Relaxed structures: amorphous SiO2/HfO2 with an oxide layer of 50% Dy and 50% Zr

Each slab has the added oxide between SiO2 below and HfO2 above. Learned potentials melted, quenched and relaxed it. DFT then relaxed only its middle, for up to 12 steps.

A slab (Dy4Hf24O110Si24Zr4), relaxed in r2SCAN:
166
Lattice="10.5 0 0 0 10.5 0 0 0 29" pbc="T T F"
O 9.89 1.242 5.129
O 2.17 0.05 5.17
O 4.675 0.869 5.195
O 7.197 1.579 5.372
O 4.207 8.718 5.531
O 5.341 3.475 5.65
Si 0.76 0.581 5.822
Si 3.661 10.243 5.8
Si 5.706 1.906 5.915
O 4.379 6.017 5.909
O 2.787 3.875 6.011
Si 8.631 1.666 6.122
Si 4.265 4.461 6.364
Si 4.683 7.5 6.522
O 0.191 9.733 6.529
O 1.183 1.843 6.747
O 8.65 3.185 6.711
O 0.354 4.46 6.68
O 6.298 7.531 6.783
Si 1.56 3.396 6.959
O 8.454 5.859 7.086
Si 9.352 4.511 7.315
O 8.646 0.603 7.365
O 3.704 10.429 7.425
O 5.608 1.663 7.532
Si 7.62 7.162 7.67
O 8.622 8.437 7.667
Si 9.533 9.768 7.671
O 3.813 7.754 7.877
O 4.452 4.374 7.988
Si 4.726 0.668 8.455
O 2.054 3.38 8.504
O 9.582 4.357 8.911
O 5.708 9.85 8.989
Si 3.245 4.389 9.114
O 10.083 10.067 9.129
O 7.067 7.394 9.22
O 2.793 5.948 9.43
Si 3.443 7.458 9.387
O 3.85 0.921 9.794
O 2.668 8.839 9.797
Si 6.057 8.521 9.939
O 4.786 7.516 10.246
O 3.842 3.757 10.461
Si 9.838 4.643 10.467
Si 2.924 10.276 10.544
O 0.146 6.046 10.557
Si 0.088 10.135 10.626
O 1.475 0.471 10.69
O 0.443 8.63 11.056
O 0.258 3.488 11.152
O 8.453 4.78 11.305
O 6.336 9.071 11.451
Si 10.353 7.253 11.598
O 9.565 0.251 11.695
O 8.74 7.335 11.758
Si 3.928 3.423 12.031
O 3.497 9.902 12.029
O 6.325 6.108 12.182
Si 7.942 5.996 12.279
O 5.173 2.481 12.423
O 2.501 2.715 12.479
Si 0.894 3.118 12.588
O 4.114 4.797 12.892
O 0.705 7.041 12.951
Zr 5.144 9.345 13.058
Si 5.094 6.055 13.246
O 4.121 7.383 13.19
Si 9.966 0.429 13.277
O 0 1.991 13.366
O 1.024 4.289 13.682
Zr 2.062 8.547 13.68
O 0.753 10.009 13.671
O 8.412 5.835 13.794
O 5.786 0.426 13.972
Si 5.566 2.054 13.986
O 8.713 0.045 14.19
O 6.842 2.753 14.617
O 5.733 6.186 14.74
O 3.658 9.354 14.737
O 4.138 2.204 14.788
Dy 0.035 6.002 14.908
Hf 2.435 3.485 15.151
O 1.715 7.521 15.287
O 9.26 7.799 15.506
O 3.599 4.824 15.713
Hf 7.592 6.569 15.702
Dy 8.619 2.912 15.867
Dy 3.744 6.862 15.985
O 6.816 8.539 15.973
Zr 8.702 9.649 16.034
O 8.844 5.023 16.089
O 1.025 4.489 16.192
Dy 3.722 0.545 16.267
O 9.746 1.03 16.347
O 2.011 1.899 16.388
O 4.749 2.302 17.707
O 7.634 2.606 17.731
O 7.519 6.692 17.725
O 2.182 9.877 17.663
Hf 0.7 1.065 17.787
O 2.308 6.564 17.84
O 4.876 6.899 17.783
O 10.086 9.558 17.753
O 7.564 10.132 17.827
O 4.943 10.057 17.9
O 10.373 3.004 18.039
O 10.264 6.546 18.018
Hf 0.876 4.84 18.153
Zr 6.322 8.299 18.2
Hf 1.058 8.166 18.339
Hf 6.351 1.227 18.398
O 2.537 4.447 19.146
O 2.531 1.341 19.237
Hf 3.846 2.948 19.409
Hf 3.776 6.41 19.41
Hf 8.742 6.37 19.437
Hf 8.833 3.02 19.453
Hf 3.542 10.029 19.471
Hf 8.911 9.952 19.518
O 7.791 4.669 19.581
O 10.315 1.003 19.712
O 7.741 8.244 19.682
O 2.52 8.266 19.718
O 7.742 1.221 19.88
O 4.898 4.745 19.92
O 10.275 4.76 19.922
O 5.036 8.248 19.901
O 5.035 1.18 19.989
O 10.32 8.305 19.953
O 3.877 2.964 21.571
O 9.127 2.957 21.567
O 3.869 6.473 21.575
O 9.121 6.467 21.568
O 3.867 9.971 21.572
O 9.118 9.968 21.566
O 1.155 2.965 21.76
O 6.404 2.966 21.759
O 1.147 6.467 21.767
O 6.396 6.468 21.769
O 1.145 9.968 21.766
O 6.395 9.966 21.768
Hf 0.033 1.217 22.052
Hf 5.283 1.218 22.055
Hf 0.039 4.713 22.05
Hf 5.287 4.715 22.056
Hf 0.032 8.218 22.052
Hf 5.281 8.219 22.06
Hf 2.62 2.965 23.154
Hf 7.872 2.962 23.151
Hf 2.618 6.467 23.157
Hf 7.871 6.465 23.153
Hf 2.616 9.969 23.157
Hf 7.868 9.966 23.153
O 3.911 1.218 23.529
O 9.161 1.212 23.526
O 3.915 4.716 23.525
O 9.166 4.712 23.519
O 3.91 8.223 23.532
O 9.162 8.217 23.523
O 1.469 1.221 23.581
O 6.721 1.219 23.581
O 1.475 4.715 23.58
O 6.727 4.713 23.58
O 1.469 8.218 23.58
O 6.722 8.216 23.583

A slab (Dy4Hf24O110Si24Zr4), relaxed in r2SCAN:
166
Lattice="10.5 0 0 0 10.5 0 0 0 29" pbc="T T F"
O 2.688 8.373 5.047
O 8.114 7.74 5.144
O 5.634 8.903 5.086
O 8.917 5.226 5.379
O 0.233 7.231 5.368
O 9.83 2.774 5.591
O 2.514 5.866 5.716
Si 4.132 8.754 5.748
O 7.098 3.295 5.795
Si 9.237 6.753 5.807
O 1.936 1.716 5.867
Si 1.753 7.309 5.894
Si 7.04 8.724 5.891
O 4.945 4.82 6.037
O 4.581 2.198 6.056
Si 8.638 3.799 6.092
O 7.721 10.191 6.11
Si 0.407 1.832 6.418
O 3.812 10.216 6.356
O 10.269 0.332 6.463
Si 5.612 3.394 6.46
Si 3.354 1.25 6.568
Si 3.883 5.871 6.612
O 4.424 7.41 6.637
Si 8.854 0.055 7.222
O 9.16 6.843 7.43
O 6.888 8.104 7.412
O 1.863 7.658 7.514
O 8.757 3.938 7.719
O 0.353 2.418 7.957
O 3.043 1.366 8.136
O 8.46 1.379 8.072
O 5.71 3.415 8.065
O 3.432 5.638 8.167
Si 8.254 7.881 8.284
O 9.001 9.326 8.267
Si 9.342 2.672 8.55
Si 2.546 6.866 8.792
Si 5.487 4.087 9.512
Si 3.148 2.025 9.69
O 1.439 6.188 9.72
O 3.591 7.718 9.698
O 5.435 5.71 9.756
O 8.123 7.264 9.768
O 4.163 3.316 9.949
O 9.345 2.904 10.145
O 1.788 2.622 10.267
O 6.858 3.723 10.3
Si 4.818 7.038 10.473
O 5.926 8.229 10.633
O 3.833 0.85 10.656
Dy 0.871 4.505 10.828
Si 8.242 3.707 11.085
Si 7.429 7.857 11.1
O 9.125 5.006 11.474
O 8.358 9.055 11.604
O 4.477 6.582 12.02
Si 3.865 0.988 12.284
O 7.113 6.814 12.378
O 2.258 0.853 12.641
O 4.655 2.385 12.636
O 7.886 3.157 12.564
O 1.297 5.351 12.739
O 1.414 8.781 12.819
O 10.041 0.098 12.914
O 7.332 0.573 12.909
Si 8.53 9.98 12.932
Si 5.614 6.545 13.173
Si 1.143 10.311 13.176
O 4.689 0.014 13.344
Zr 6.362 2.171 13.617
Dy 8.372 5.234 13.606
Zr 1.121 6.986 13.699
O 5.97 5.094 13.808
O 9.664 6.949 14.09
O 8.051 9.097 14.22
O 5.364 7.652 14.315
Hf 6.016 9.623 14.742
O 1.314 0.172 14.798
O 7.437 3.427 15.063
O 2.388 7.289 15.182
O 6.429 1.066 15.453
O 9.398 1.389 15.492
O 4.093 2.872 15.461
O 7.569 6.141 15.69
Si 0.061 0.351 15.886
Zr 6.261 4.794 15.986
Hf 8.883 7.779 15.951
O 4.307 9.508 15.999
Dy 3.202 0.885 16.089
O 1.811 4.294 16.092
O 4.302 5.437 16.155
O 10.087 9.367 16.201
Si 3.375 4.043 16.326
Zr 3.789 7.534 16.434
O 6.934 8.828 16.399
O 10.237 6.339 16.519
Hf 7.93 2.042 16.664
O 0.988 1.117 16.992
Hf 0.36 4.772 17.421
O 6.625 3.549 17.616
O 9.296 3.461 17.735
O 3.625 3.589 17.848
O 8.114 0.54 17.946
O 2.691 7.144 18.039
O 8.56 7.705 18.049
O 3.123 0.532 18.237
O 5.274 7.514 18.351
Hf 6.832 8.731 18.353
O 1.229 3.4 18.924
Hf 1.205 1.111 18.984
O 10.352 5.55 19.278
O 0.032 9.931 19.346
O 5.907 10.22 19.274
Hf 6.32 3.757 19.625
Hf 3.19 3.722 19.75
O 4.905 5.136 19.713
Hf 3.77 7.063 19.709
Dy 9.871 7.679 19.709
Hf 8.746 0.399 19.825
Hf 4.219 0.365 19.895
O 4.929 2.344 19.918
Hf 9.556 3.772 19.881
O 10.18 1.835 20.084
O 7.851 4.999 20.235
O 7.752 2.233 20.283
O 3.157 8.976 20.29
O 8.038 8.989 20.262
O 2.536 1.794 20.401
O 2.505 5.556 20.366
O 3.885 0.226 21.972
O 9.134 0.228 21.971
O 3.88 3.736 21.969
O 9.131 3.728 21.972
O 3.886 7.228 21.969
O 9.135 7.231 21.969
O 1.358 0.23 22.167
O 6.608 0.228 22.163
O 1.355 3.729 22.167
O 6.605 3.73 22.166
O 1.361 7.231 22.161
O 6.61 7.231 22.168
Hf 2.471 1.98 22.456
Hf 7.722 1.98 22.455
Hf 2.474 5.48 22.453
Hf 7.722 5.48 22.455
Hf 2.477 8.981 22.455
Hf 7.727 8.98 22.456
Hf 5.142 0.228 23.553
Hf 10.389 0.227 23.555
Hf 5.134 3.73 23.553
Hf 10.385 3.728 23.555
Hf 5.139 7.229 23.555
Hf 10.392 7.229 23.551
O 3.845 1.985 23.924
O 9.094 1.98 23.928
O 3.842 5.483 23.93
O 9.095 5.482 23.926
O 3.85 8.979 23.929
O 9.101 8.981 23.929
O 1.035 1.978 23.982
O 6.285 1.978 23.978
O 1.035 5.48 23.976
O 6.284 5.478 23.98
O 1.042 8.978 23.978
O 6.291 8.981 23.981

A slab (Dy4Hf24O110Si24Zr4), relaxed in r2SCAN:
166
Lattice="10.5 0 0 0 10.5 0 0 0 29" pbc="T T F"
O 8.064 9.692 5.305
O 6.904 7.275 5.546
O 8.141 2.042 5.746
O 1.685 6.778 5.816
O 9.667 7.594 5.82
O 1.143 9.414 5.81
O 4.306 6.373 5.942
Si 8.178 8.204 6.01
O 1.596 1.596 6.123
O 2.412 4.269 6.184
Si 8.206 0.493 6.3
Si 0.683 7.931 6.344
O 10.346 3.455 6.498
Si 2.838 5.842 6.469
Si 5.647 7.048 6.598
Si 0.858 0.258 6.691
O 9.749 0.4 6.814
Si 1.409 3.101 6.757
Si 8.802 3.103 6.823
O 8.108 4.556 6.997
O 5.395 8.51 7.328
O 6.993 0.261 7.394
O 7.948 8.412 7.63
O 6.148 6.028 7.746
O 0.767 7.976 7.974
O 2.857 6.079 8.063
Si 6.639 9.309 8.063
O 8.52 2.298 8.219
O 1.36 10.481 8.214
O 1.627 2.932 8.344
Si 7.375 5.182 8.315
O 5.73 1.785 9.107
Si 0.899 9.18 9.065
Si 7.246 2.397 9.227
O 6.852 3.969 9.249
O 8.429 5.949 9.352
O 6.225 8.94 9.625
Si 2.92 6.029 9.665
Si 2.252 2.993 9.812
O 4.207 6.969 9.888
O 3.309 1.796 10.112
O 2.98 4.442 10.099
O 2.143 9.283 10.198
O 10.302 9.4 10.281
O 7.891 1.584 10.465
Si 4.883 1.891 10.514
O 1.618 6.566 10.532
Si 5.5 7.724 10.502
O 0.989 2.786 10.784
O 6.492 6.492 10.839
Si 8.059 6.101 10.964
O 5.106 3.235 11.343
O 5.546 0.694 11.438
Si 1.058 9.621 11.386
Si 7.145 0.879 11.729
O 8.3 4.663 11.727
O 8.73 7.375 11.781
O 5.005 8.215 11.966
O 7.845 9.978 12.044
O 0.931 0.528 12.214
Si 1.609 6.805 12.163
Si 0.819 2.219 12.287
O 3.161 6.329 12.528
O 1.319 8.417 12.477
O 7.311 2.131 12.793
O 9.862 2.736 12.78
Si 8.386 3.433 12.829
Si 8.346 8.612 12.825
Dy 4.056 4.056 12.911
O 0.662 5.922 13.092
Si 4.465 7.202 13.125
O 2.04 2.785 13.188
O 5.38 5.942 13.614
O 9.56 9.185 13.799
O 7.183 8.228 13.861
O 7.856 4.002 14.236
O 3.836 8.061 14.283
O 4.594 2.728 14.462
O 2.744 10.452 14.933
O 8.752 6.414 14.985
Zr 0.717 9.628 14.984
Hf 0.125 5.881 15.057
O 8.036 1.161 15.171
Zr 6.61 2.472 15.172
Zr 6.847 6.157 15.23
Dy 2.444 2.266 15.365
O 0.983 7.626 15.491
O 0.62 1.018 15.647
Zr 4.343 9.487 15.552
Dy 7.851 9.632 15.595
O 0.982 4.201 15.734
O 5.672 0.465 15.802
O 6.11 4.39 15.975
O 5.928 7.903 15.985
O 9.871 9.544 16.683
O 9.873 5.831 17.352
O 7.169 6.156 17.542
O 1.891 2.405 17.564
O 7.032 2.406 17.553
O 4.532 2.475 17.584
O 4.459 9.454 17.589
O 1.807 9.64 17.552
Hf 0.455 0.8 17.72
O 9.831 2.541 17.658
O 1.912 5.891 17.731
Dy 0.609 7.712 17.745
O 7.075 9.549 17.735
O 4.651 5.986 17.754
Hf 0.569 4.223 17.86
Hf 5.706 0.769 18.008
Hf 5.688 4.218 17.969
Hf 5.733 7.694 18.048
O 9.471 0.578 19.132
Hf 8.419 2.51 19.11
Hf 8.477 5.987 19.073
Hf 3.116 2.468 19.204
Hf 3.174 5.989 19.219
O 9.447 7.812 19.157
Hf 3.016 9.496 19.2
Hf 8.33 9.458 19.291
O 4.244 0.705 19.412
O 4.241 4.189 19.447
O 9.527 4.286 19.37
O 4.238 7.802 19.439
O 7.018 4.242 19.53
O 1.672 0.768 19.596
O 6.967 0.798 19.65
O 1.716 4.129 19.618
O 1.752 7.8 19.649
O 6.975 7.72 19.673
O 2.86 2.496 21.299
O 8.116 2.493 21.307
O 2.864 5.991 21.299
O 8.115 5.986 21.304
O 2.86 9.489 21.298
O 8.11 9.495 21.306
O 0.336 2.496 21.503
O 5.585 2.492 21.492
O 0.337 5.995 21.496
O 5.588 5.992 21.5
O 0.33 9.492 21.49
O 5.584 9.495 21.501
Hf 1.446 0.742 21.779
Hf 6.7 0.744 21.79
Hf 1.451 4.246 21.784
Hf 6.702 4.241 21.787
Hf 1.45 7.746 21.78
Hf 6.698 7.743 21.787
Hf 4.112 2.491 22.883
Hf 9.364 2.493 22.894
Hf 4.112 5.991 22.887
Hf 9.365 5.992 22.889
Hf 4.109 9.492 22.885
Hf 9.364 9.491 22.887
O 0.008 0.738 23.307
O 2.813 0.742 23.251
O 5.255 0.747 23.311
O 8.066 0.746 23.266
O 0.01 4.247 23.312
O 2.815 4.247 23.261
O 5.257 4.238 23.306
O 8.067 4.242 23.265
O 0.011 7.745 23.308
O 2.817 7.744 23.256
O 5.258 7.741 23.311
O 8.069 7.742 23.257

A slab (Dy4Hf24O110Si24Zr4), relaxed in r2SCAN:
166
Lattice="10.5 0 0 0 10.5 0 0 0 29" pbc="T T F"
O 3.106 8.949 5.066
O 0.48 10.253 5.095
O 5.95 8.423 5.217
O 4.925 0.256 5.546
Si 4.584 9.181 5.743
O 8.492 9.428 5.653
O 8.967 1.576 5.795
Si 1.683 9.349 5.789
O 7.892 6.78 5.892
Si 9.61 0.079 5.973
Si 7.364 8.308 6.061
O 0.907 7.991 6.182
O 6.48 2.259 6.309
O 8.209 4.13 6.485
O 10.202 5.732 6.604
Si 8.014 2.541 6.717
Si 5.309 1.259 6.75
Si 8.597 5.654 6.836
O 3.987 2.076 7.119
O 2.145 10.183 7.101
Si 0.682 6.831 7.26
O 4.511 8.769 7.338
O 10.131 0.107 7.53
O 2.105 6.207 7.632
O 7.072 8.589 7.644
O 5.833 0.377 8.013
Si 1.116 0.447 8.094
O 1.533 2.036 8.079
O 8.243 2.182 8.289
Si 3.064 2.583 8.317
Si 5.747 9.278 8.283
O 3.358 4.165 8.384
O 8.265 6.064 8.385
O 0.012 7.313 8.665
Si 2.675 5.5 8.952
Si 9.07 7.067 9.427
O 1.068 0.01 9.63
O 3.65 1.862 9.626
O 3.791 6.395 9.726
O 5.311 8.724 9.734
Si 8.769 2.396 9.811
O 10.365 2.706 9.893
O 1.476 4.92 9.933
O 8.549 8.467 10.01
O 2.643 8.574 10.255
Si 4.09 7.842 10.445
O 8.041 3.711 10.473
Si 0.86 3.673 10.786
O 9.135 6.158 10.773
O 8.306 1.237 10.888
Si 1.828 9.811 10.854
Si 3.347 1.844 11.203
O 2.081 2.841 11.464
Si 8.827 4.764 11.479
O 2.915 0.314 11.551
Dy 8.774 9.581 11.759
O 4.746 2.165 11.932
O 10.32 4.215 11.906
O 0.667 9.481 11.942
O 4.469 7.823 11.993
Zr 6.667 1.824 12.28
O 6.622 10.418 12.57
O 7.913 4.73 12.784
O 9.038 8.274 13.491
Dy 4.863 9.179 13.528
O 1.584 7.228 13.906
Zr 1.008 9.219 14.026
O 6.844 2.384 14.116
O 2.897 10.302 14.169
O 10.167 0.007 14.433
O 9.817 2.76 14.543
O 6.507 8.236 14.481
Hf 8.695 4.428 14.615
O 2.44 4.66 14.635
O 3.716 2.412 14.736
Si 8.1 7.924 14.743
Si 1.377 5.899 14.791
O 10.384 5.398 14.855
O 7.898 6.341 15.175
Si 3.183 0.955 15.335
O 3.974 7.788 15.442
Si 3.464 3.799 15.562
Zr 10.162 1.408 15.876
O 4.619 0.47 16.048
O 1.733 1.233 16.011
O 4.826 4.615 15.958
Dy 5.854 6.647 16.022
Zr 6.538 1.889 16.077
O 8.469 8.733 16.088
O 1.499 8.963 16.103
O 7.717 3.797 16.222
O 8.137 0.923 16.337
O 1.76 6.398 16.335
Si 2.621 7.793 16.303
O 3.024 3.371 17.098
O 9.894 2.927 17.703
O 6.149 8.136 17.688
O 3.053 8.175 17.844
O 10.093 0.309 17.895
O 6.258 2.83 17.927
Hf 8.284 9.466 17.894
Dy 1.171 4.461 18.034
O 6.418 5.512 17.991
O 9.736 5.576 18.015
O 6.43 0.197 18.058
O 10.041 8.342 18.108
O 2.963 0.176 18.223
Hf 8.216 4.242 18.176
O 3.135 5.576 18.231
Hf 4.683 4.307 18.27
Hf 1.189 9.498 18.337
Hf 4.737 9.579 18.314
Hf 9.952 1.689 19.453
O 1.289 2.776 19.475
Hf 6.428 6.934 19.527
Hf 9.894 6.919 19.534
O 8.065 8.117 19.494
Hf 2.883 1.601 19.629
Hf 6.511 1.57 19.566
O 4.454 2.829 19.606
Hf 2.985 6.927 19.645
O 8.201 2.854 19.659
O 1.322 8.109 19.777
O 4.693 8.139 19.793
O 8.251 0.348 19.902
O 1.099 0.287 20.015
O 4.78 0.3 20.017
O 4.805 5.527 20.038
O 1.138 5.604 19.974
O 8.134 5.584 19.994
O 2.942 1.453 21.666
O 6.443 1.453 21.669
O 9.943 1.454 21.669
O 2.944 6.705 21.675
O 6.443 6.701 21.672
O 9.946 6.705 21.672
O 2.946 4.178 21.864
O 6.445 4.174 21.866
O 9.946 4.178 21.869
O 2.946 9.426 21.867
O 6.446 9.424 21.864
O 9.944 9.426 21.866
Hf 4.697 0.039 22.149
Hf 1.194 0.041 22.15
Hf 8.197 0.041 22.153
Hf 1.196 5.293 22.157
Hf 4.696 5.292 22.155
Hf 8.196 5.29 22.154
Hf 2.945 2.703 23.252
Hf 6.445 2.702 23.255
Hf 9.945 2.703 23.255
Hf 2.944 7.955 23.26
Hf 6.445 7.954 23.256
Hf 9.944 7.954 23.257
O 1.195 1.408 23.622
O 4.695 1.407 23.62
O 8.196 1.407 23.627
O 1.194 6.659 23.631
O 4.697 6.658 23.628
O 8.195 6.658 23.625
O 1.198 3.848 23.679
O 4.695 3.849 23.68
O 8.194 3.848 23.681
O 1.194 9.102 23.679
O 4.696 9.1 23.68
O 8.193 9.099 23.68

A slab (Dy4Hf24O110Si24Zr4), relaxed in r2SCAN:
166
Lattice="10.5 0 0 0 10.5 0 0 0 29" pbc="T T F"
O 5.563 3.87 5.073
O 8.309 4.967 5.088
O 2.836 3.386 5.308
O 0.028 6.51 5.347
O 0.514 9.245 5.463
O 0.252 3.848 5.571
O 1.137 1.319 5.765
Si 7.028 4.199 5.775
Si 9.777 5.136 5.809
Si 4.324 3.213 5.949
O 6.629 0.207 5.968
O 9.182 0.542 5.987
O 7.637 2.713 5.983
Si 1.472 2.885 6.044
O 4.456 1.588 6.078
O 4.326 9.26 6.127
Si 0.607 7.782 6.177
Si 0.201 0.11 6.298
Si 5.103 0.162 6.52
Si 7.81 1.194 6.483
O 2.194 7.564 6.495
O 6.644 5.121 7.07
Si 3.623 8.075 7.066
O 4.559 6.758 7.279
O 4.365 4.037 7.372
O 9.522 5.233 7.396
O 10.154 7.907 7.5
O 1.792 2.909 7.635
Si 5.218 5.362 7.838
O 0.399 10.289 7.919
O 5.194 0.178 8.127
O 7.838 1.337 8.085
O 3.38 8.829 8.491
Si 10.381 8.952 8.732
Si 9.745 4.706 8.934
Si 1.995 3.134 9.231
O 8.492 3.721 9.19
Si 4.568 9.631 9.206
Si 7.588 2.363 9.347
O 5.454 5.757 9.403
O 5.989 2.832 9.475
O 0.643 4.008 9.479
O 5.679 8.511 9.522
O 8.944 9.161 9.512
O 3.422 3.812 9.774
O 9.777 6.065 9.812
O 0.876 8.204 9.791
O 2.022 1.708 10.051
Si 5.755 7.088 10.332
Si 4.821 3.292 10.527
O 3.896 10.284 10.506
O 8.042 1.607 10.662
Si 0.186 7.04 10.724
O 7.36 7.14 10.717
Si 8.332 8.448 10.852
Si 3.074 1.034 11.11
O 4.255 2.085 11.472
O 9.627 7.867 11.64
O 5.554 4.228 11.652
O 1.169 6.229 11.699
O 4.984 7.2 11.72
O 7.59 9.406 11.929
O 2.317 0.557 12.458
Dy 8.351 0.893 12.543
Si 6.312 4.138 13.075
O 10.363 1.412 13.183
Si 0.782 5.77 13.22
Dy 6.404 7.852 13.214
O 7.283 2.779 13.261
O 10.244 4.574 13.362
O 6.924 5.572 13.541
Si 1.392 1.11 13.677
O 0.167 7.127 13.923
O 2.234 5.492 13.955
O 1.838 2.603 14.172
O 5.335 3.777 14.364
O 6.128 10.072 14.574
O 8.102 8.085 14.721
Dy 9.94 3.074 14.761
O 1.382 0.218 15.003
O 8.387 0.997 15.002
Zr 6.359 1.949 15.128
O 5.159 7.418 15.053
Si 9.605 7.509 15.078
Hf 3.095 6.817 15.176
O 3.127 8.842 15.401
Hf 2.897 3.559 15.6
O 4.35 2.027 15.78
Dy 6.18 5.479 15.763
O 10.095 8.903 15.797
Zr 8.039 9.827 16.038
O 7.549 3.295 16.111
O 3.926 5.273 16.083
O 9.377 6.265 16.072
Hf 4.937 9.424 16.099
O 0.893 4.049 16.183
O 1.512 7.087 16.352
Hf 1.456 9.401 16.517
O 6.257 0.702 16.842
Hf 0.368 5.648 17.333
O 2.898 2.983 17.514
O 6.053 8.527 17.48
O 3.716 10.29 17.518
Hf 4.441 1.66 17.829
O 6.497 5.162 17.812
O 8.72 9.626 17.811
O 1.047 0.2 17.949
Hf 7.732 3.245 18.194
O 9.228 4.676 18.174
O 2.151 5.313 18.48
O 2.217 8.341 18.489
O 5.79 2.88 18.684
O 8.773 1.741 18.88
O 0.106 6.707 19.186
O 3.172 1.538 19.505
Zr 2.242 3.405 19.467
O 4.491 6.74 19.473
Hf 5.87 8.368 19.47
Hf 2.305 10.203 19.47
Hf 9.178 10.439 19.518
Hf 5.688 5.057 19.602
Zr 2.414 6.836 19.68
Hf 8.935 5.841 19.814
O 7.174 6.801 19.788
O 7.562 4.215 20.136
O 4.086 9.261 20.147
O 7.463 9.485 20.135
O 0.512 3.929 20.2
O 3.921 4.201 20.193
O 0.456 9.614 20.206
O 2.232 0.21 21.781
O 5.737 0.208 21.781
O 9.235 0.212 21.782
O 2.241 5.461 21.795
O 5.74 5.46 21.795
O 9.242 5.465 21.801
O 2.236 2.934 21.986
O 5.739 2.933 21.983
O 9.238 2.937 21.99
O 2.24 8.181 21.978
O 5.739 8.179 21.979
O 9.239 8.184 21.987
Hf 3.988 4.049 22.275
Hf 0.489 4.052 22.282
Hf 7.488 4.051 22.28
Hf 0.49 9.299 22.263
Hf 3.989 9.297 22.261
Hf 7.488 9.297 22.265
Hf 2.235 1.459 23.369
Hf 5.737 1.459 23.368
Hf 9.236 1.459 23.371
Hf 2.242 6.714 23.377
Hf 5.739 6.713 23.378
Hf 9.242 6.716 23.383
O 0.484 0.164 23.738
O 3.987 0.166 23.733
O 7.485 0.164 23.738
O 3.992 5.417 23.75
O 0.486 2.606 23.804
O 3.986 2.607 23.799
O 7.485 2.606 23.802
O 0.497 5.418 23.758
O 7.489 5.418 23.755
O 0.493 7.862 23.797
O 3.99 7.862 23.797
O 7.488 7.861 23.799
